Relaxed structures from a DFT study of the aqueous half-reaction [Sn(OH)2(H2O)4]²⁺ + 2 H⁺ + 2 e⁻ ⇌ [Sn(H2O)5]²⁺ + H2O

They can include metastable forms and fragments. Learned potentials proposed many of the starting structures.

A dissolved species (12 H, 7 O and 1 Sn atoms, charge +2, singlet), relaxed in B3LYP-D4 in a continuum of water:
20
pbc="F F F"
Sn -0.134 -0.01 0.019
O -1.133 -0.57 -1.581
O -1.149 2.034 -0.088
O -2.112 -0.126 1.067
O 1.231 1.336 -1.21
O 1.674 -1.222 -0.753
O 0.79 0.451 1.695
O -0.38 -2.07 0.965
H -0.555 -0.571 -2.363
H -1.326 2.357 -0.99
H -0.69 2.759 0.374
H -2.5 0.733 1.311
H -2.146 -0.695 1.855
H 2.11 0.954 -1.38
H 1.373 2.244 -0.889
H 2.316 -1.471 -0.064
H 1.433 -2.052 -1.202
H 1.486 1.11 1.531
H -0.725 -2.752 0.361
H 0.439 -2.438 1.342

A dissolved species (12 H, 7 O and 1 Sn atoms, charge +2, singlet), relaxed in B3LYP-D4 in a continuum of water:
20
pbc="F F F"
Sn -0.039 0.039 -0.024
O 1.283 0.854 -1.233
O -1.094 2.045 0.249
O 0.013 -1.77 -1.438
O -1.632 0.261 -1.601
O 1.572 -1.349 0.854
O -1.312 -0.865 1.175
O 0.932 1.024 1.77
H 1.981 1.307 -0.73
H -0.514 2.824 0.319
H -1.704 2.089 1.007
H -0.241 -2.614 -1.022
H 0.886 -1.927 -1.841
H -1.862 1.177 -1.836
H -1.466 -0.221 -2.43
H 2.311 -1.531 0.246
H 1.232 -2.22 1.126
H -2.157 -1.02 0.721
H 0.347 1.496 2.389
H 1.461 0.403 2.3

A dissolved species (12 H, 7 O and 1 Sn atoms, charge +2, singlet), relaxed in B3LYP-D4 in a continuum of water:
20
pbc="F F F"
Sn 0.017 0.058 -0.013
O -0.904 -0.479 -1.669
O -0.783 2.194 -0.134
O -1.938 0.08 1.138
O 1.366 1.285 -1.324
O 1.781 -1.229 -0.729
O 0.972 0.501 1.65
O -0.321 -1.981 0.979
H -1.771 -0.87 -1.466
H -1.46 2.348 -0.818
H -1.145 2.56 0.692
H -2.244 -0.809 1.39
H -2.692 0.528 0.714
H 2.282 0.961 -1.383
H 1.404 2.237 -1.125
H 2.255 -1.699 -0.02
H 1.528 -1.91 -1.378
H 1.657 1.171 1.484
H -0.349 -2.735 0.362
H 0.347 -2.211 1.65

A dissolved species (10 H, 6 O and 1 Sn atoms, charge +2, singlet), relaxed in B3LYP-D4 in a continuum of water:
17
pbc="F F F"
Sn -0.018 -0.129 -0.085
O 0.574 -0.245 2.021
O 1.859 -0.103 -0.676
O -0.57 -0.117 -2.194
O -0.162 2.055 -0.012
O 0.061 -2.292 -0.222
O -1.897 -0.345 0.456
H -0.067 0.085 2.678
H 1.447 0.111 2.269
H 2.384 0.553 -0.187
H 0.03 0.344 -2.809
H -1.48 0.149 -2.422
H 0.676 2.554 -0.044
H -0.692 2.437 0.713
H -0.641 -2.798 0.23
H 0.91 -2.72 -0.007
H -2.414 0.462 0.291

A dissolved species with 12 outer waters (34 H, 18 O and 1 Sn atoms, charge +2, singlet), relaxed in B3LYP-D4 in a continuum of water:
53
pbc="F F F"
Sn -0.02 -0.448 0.442
O 1.087 -0.596 2.262
O 1.724 -0.196 -0.573
O -1.055 -0.262 -1.417
O -0.238 1.642 0.83
O 0.179 -2.559 0.17
O -1.701 -0.806 1.477
H 0.488 -0.48 3.059
H 1.858 0.08 2.325
H 2.481 -0.111 0.03
H -0.853 -0.97 -2.11
H -0.951 0.647 -1.889
H 0.574 2.229 0.732
H -1.032 2.119 0.43
H -0.697 -3.085 0.086
H 0.775 -2.802 -0.585
H -2.481 -0.425 1.025
O -0.81 2.034 -2.537
H -1.283 2.571 -1.869
H 0.152 2.211 -2.403
O -2.344 -4.059 -2.697
H -3.205 -3.772 -3.036
H -1.708 -3.359 -2.976
O 3.024 1.084 2.24
H 3.286 1.441 3.122
H 2.731 1.852 1.703
O 1.848 -2.559 -1.955
H 2.074 -1.669 -1.592
H 2.682 -3.026 -2.116
O 1.959 3.055 0.551
H 2.085 2.915 -0.42
H 1.926 4.013 0.696
O 3.779 1.944 4.741
H 4.284 2.772 4.748
H 3.026 2.113 5.329
O -2.023 -3.873 -0.02
H -2.722 -3.312 0.35
H -2.23 -3.951 -0.99
O -0.486 -2.085 -3.218
H 0.429 -2.344 -2.944
H -0.41 -1.726 -4.115
O -0.884 -0.422 4.033
H -1.052 0.47 4.374
H -1.426 -0.496 3.208
O 1.88 2.105 -1.975
H 2.568 2.092 -2.656
H 1.873 1.201 -1.56
O -2.322 2.773 -0.289
H -2.751 3.52 0.156
H -2.969 2.026 -0.282
O -3.608 0.37 -0.319
H -3.006 -0.017 -0.984
H -4.506 0.129 -0.593

A dissolved species with 12 outer waters (36 H, 19 O and 1 Sn atoms, charge +2, singlet), relaxed in B3LYP-D4 in a continuum of water:
56
pbc="F F F"
Sn -0.581 -0.192 0.129
O -1.64 -0.563 -1.53
O -1.521 1.818 0.36
O -2.483 -0.344 1.442
O 0.693 1.089 -1.105
O 1.168 -1.39 -0.62
O 0.375 0.059 1.869
O -1.088 -2.358 0.704
H -2.503 -0.968 -1.297
H -1.601 2.462 -0.401
H -1.176 2.304 1.165
H -3.153 -0.879 0.942
H -2.864 0.548 1.507
H 1.639 0.81 -1.178
H 0.715 2.096 -1.02
H 1.477 -2.141 -0.043
H 0.931 -1.797 -1.497
H 1.292 0.398 1.715
H -0.778 -3.072 0.089
H -0.676 -2.569 1.577
O -0.487 2.653 2.655
H 0.321 3.154 2.396
H -0.177 1.722 2.684
O 3.393 0.675 -1.179
H 3.901 1.334 -1.679
H 3.747 -0.187 -1.45
O 0.915 3.687 -1.005
H -0.021 3.942 -1.129
H 1.155 3.869 -0.068
O -4.011 -1.654 -0.385
H -4.896 -1.327 -0.609
H -4.099 -2.619 -0.335
O 0.018 -2.448 -2.822
H -0.13 -3.27 -2.31
H -0.717 -1.855 -2.549
O -1.976 1.409 -3.372
H -1.249 1.334 -4.009
H -1.828 0.676 -2.721
O -0.068 -4.394 -0.791
H -0.443 -5.273 -0.629
H 0.755 -4.345 -0.256
O -1.778 3.499 -1.687
H -1.871 2.811 -2.401
H -2.604 4.006 -1.686
O 1.95 -3.482 0.887
H 1.571 -3.235 1.763
H 2.899 -3.624 1.026
O 1.828 3.72 1.601
H 2.325 2.864 1.59
H 2.428 4.378 1.983
O 2.867 1.182 1.479
H 3.585 0.918 2.074
H 3.18 0.975 0.568
O 0.481 -2.425 2.932
H 0.298 -2.533 3.877
H 0.513 -1.451 2.747

A dissolved species (10 H, 5 O and 1 Sn atoms, charge +2, singlet), relaxed in B3LYP-D4 in a continuum of water:
16
pbc="F F F"
Sn 0.646 -0.696 -0.317
O -1.194 -0.998 -1.948
O 1.749 0.789 1.36
O 0.916 1.357 -1.698
O -1.025 0.798 0.29
O -0.728 -1.831 1.433
H -1.173 -1.865 -2.388
H -2.084 -0.924 -1.565
H 1.149 1.201 2.005
H 2.428 0.339 1.89
H 1.769 1.801 -1.554
H 0.874 1.182 -2.653
H -1.121 0.969 1.243
H -0.888 1.666 -0.13
H -1.088 -1.262 2.136
H -0.231 -2.526 1.896

A dissolved species (12 H, 6 O and 1 Sn atoms, charge +2, singlet), relaxed in B3LYP-D4 in a continuum of water:
19
pbc="F F F"
Sn -0.228 0.357 0.808
O 2.162 1.069 0.125
O -2.365 0.322 -0.626
O -0.364 2.24 -1.092
O 0.358 -0.818 -1.091
O -1.455 -1.821 1.174
O 1.485 -1.305 1.698
H 2.244 2.032 0.029
H 2.817 0.823 0.799
H -2.272 1.16 -1.113
H -3.183 0.41 -0.11
H -0.22 3.13 -0.732
H 0.323 2.132 -1.77
H -0.348 -0.9 -1.755
H 1.125 -0.431 -1.549
H -2.088 -2.03 0.466
H -0.859 -2.588 1.217
H 1.153 -1.791 2.471
H 1.716 -1.992 1.05

A dissolved species (8 H, 4 O and 1 Sn atoms, charge +2, singlet), relaxed in B3LYP-D4 in a continuum of water:
13
pbc="F F F"
Sn -0.567 -0.603 -1.033
O 0.315 1.523 -1.841
O -1.24 0.906 0.566
O -0.838 -2.078 0.889
O 1.523 -0.614 -0.067
H 0.966 1.989 -1.287
H 0.715 1.472 -2.727
H -1.228 0.604 1.491
H -0.831 1.79 0.559
H -0.729 -1.698 1.778
H -1.692 -2.544 0.905
H 1.6 -0.98 0.832
H 2.005 0.232 -0.064

A dissolved species (6 H, 3 O and 1 Sn atoms, charge +2, singlet), relaxed in B3LYP-D4 in a continuum of water:
10
pbc="F F F"
Sn 0.41 -1.238 0.676
O 0.471 -0.633 -1.517
O 1.109 0.913 0.922
O -1.616 -0.211 0.547
H 1.312 1.409 0.107
H 0.71 -1.333 -2.153
H -2.306 -0.538 1.154
H 1.859 1.062 1.528
H -0.321 -0.193 -1.877
H -1.629 0.762 0.612

A dissolved species (12 H, 6 O and 1 Sn atoms, charge +2, singlet), relaxed in B3LYP-D4 in a continuum of water:
19
pbc="F F F"
Sn -0.222 0.354 0.815
O 2.16 1.058 0.124
O -2.375 0.323 -0.605
O -0.365 2.238 -1.078
O 0.348 -0.817 -1.092
O -1.451 -1.826 1.176
O 1.488 -1.3 1.715
H 2.237 2.021 0.017
H 2.823 0.822 0.794
H -2.282 1.158 -1.097
H -3.188 0.42 -0.082
H -0.241 3.13 -0.715
H 0.326 2.146 -1.754
H -0.363 -0.893 -1.752
H 1.113 -0.431 -1.555
H -2.096 -2.021 0.475
H -0.862 -2.599 1.203
H 1.111 -1.893 2.386
H 1.838 -1.891 1.026

A dissolved species (12 H, 6 O and 1 Sn atoms, charge +2, singlet), relaxed in B3LYP-D4 in a continuum of water:
19
pbc="F F F"
Sn -0.232 0.374 0.771
O 2.165 1.075 0.102
O -2.361 0.305 -0.657
O -0.345 2.238 -1.118
O 0.358 -0.822 -1.112
O -1.465 -1.807 1.167
O 1.502 -1.304 1.641
H 2.305 2.035 0.139
H 2.798 0.697 0.735
H -2.293 1.124 -1.178
H -3.177 0.394 -0.138
H -0.347 3.129 -0.731
H 0.437 2.219 -1.694
H -0.35 -0.917 -1.773
H 1.122 -0.439 -1.58
H -2.08 -2.041 0.451
H -0.869 -2.57 1.25
H 1.336 -1.545 2.567
H 1.495 -2.147 1.158

A dissolved species with 12 outer waters (36 H, 18 O and 1 Sn atoms, charge +2, singlet), relaxed in B3LYP-D4 in a continuum of water:
55
pbc="F F F"
Sn -1.083 0.6 0.912
O 0.939 1.988 0.802
O -3.241 -0.103 -0.715
O -1.382 2.402 -1.042
O 0.021 -0.313 -0.82
O -1.908 -1.921 1.398
O 0.693 -0.603 2.213
H 0.776 2.951 0.667
H 1.632 1.863 1.502
H -3.69 0.726 -1.005
H -3.878 -0.593 -0.151
H -0.855 3.206 -0.805
H -0.953 2.045 -1.837
H -0.569 -0.802 -1.458
H 0.707 -0.978 -0.527
H -2.882 -1.965 1.279
H -1.523 -2.575 0.768
H 0.242 -1.109 2.934
H 1.08 -1.286 1.608
O 4.24 -2.494 -0.18
H 4.573 -2.746 -1.057
H 4.706 -3.076 0.442
O 2.834 1.124 2.528
H 2.169 0.408 2.624
H 3.438 0.797 1.817
O -0.908 -2.005 3.916
H -1.39 -2.136 3.063
H -0.604 -2.886 4.181
O -0.754 -3.572 -0.496
H -1.123 -3.07 -1.258
H -1.052 -4.487 -0.606
O -4.096 2.416 -1.402
H -4.343 2.583 -2.324
H -3.128 2.597 -1.354
O -4.663 -1.742 1.011
H -5.19 -2.475 0.655
H -5.184 -1.386 1.748
O 2.33 4.258 -2.046
H 2.067 4.371 -2.972
H 2.465 3.286 -1.931
O 0.301 4.399 -0.251
H 0.087 5.289 0.066
H 1.022 4.494 -0.927
O 4.378 0.306 0.362
H 4.357 -0.659 0.189
H 3.812 0.701 -0.337
O 2.56 1.573 -1.386
H 2.158 0.958 -2.02
H 1.901 1.643 -0.652
O -1.755 -1.686 -2.262
H -2.462 -1.132 -1.837
H -1.861 -1.599 -3.221
O 1.547 -2.203 0.218
H 0.958 -2.945 -0.035
H 2.482 -2.436 0.013

A dissolved species with 12 outer waters (34 H, 17 O and 1 Sn atoms, charge +2, singlet), relaxed in B3LYP-D4 in a continuum of water:
52
pbc="F F F"
Sn 1.046 -1.437 -0.083
O -0.726 -2.134 -1.971
O 2.314 0.286 1.016
O 1.508 -0.037 -1.955
O -0.729 -0.191 0.321
O 0.469 -1.842 2.543
H -0.24 -2.806 -2.526
H -1.494 -2.594 -1.597
H 1.791 1.041 1.408
H 2.746 -0.161 1.793
H 2.055 0.771 -1.754
H 0.727 0.226 -2.506
H -0.845 0.123 1.265
H -1.028 0.55 -0.288
H -0.148 -1.148 2.846
H -0.004 -2.705 2.637
O -0.825 0.225 -3.301
H -0.904 0.185 -4.266
H -0.973 -0.693 -2.962
O 0.825 -3.767 -3.423
H 0.511 -3.94 -4.323
H 1.596 -3.153 -3.528
O 1.023 2.352 2.132
H 1.586 2.969 2.623
H 0.446 2.902 1.542
O -0.748 -4.282 2.67
H -1.702 -4.244 2.497
H -0.676 -4.71 3.538
O -2.91 2.451 2.088
H -3.444 2.088 1.35
H -2.23 2.994 1.634
O 2.876 -1.957 -3.466
H 3.12 -1.61 -4.337
H 2.454 -1.203 -2.996
O -0.792 3.602 0.564
H -1.019 3.041 -0.215
H -0.713 4.509 0.233
O -0.991 0.617 2.837
H -0.234 1.246 2.818
H -1.78 1.196 2.692
O -4.235 1.491 -0.24
H -4.961 2.043 -0.572
H -4.594 0.589 -0.225
O 3.087 -1.244 3.099
H 3.21 -0.82 3.962
H 2.151 -1.555 3.088
O -1.662 1.736 -1.214
H -2.626 1.652 -1.032
H -1.491 1.344 -2.101
O 3.201 1.851 -1.111
H 3.117 1.402 -0.242
H 2.865 2.749 -0.962
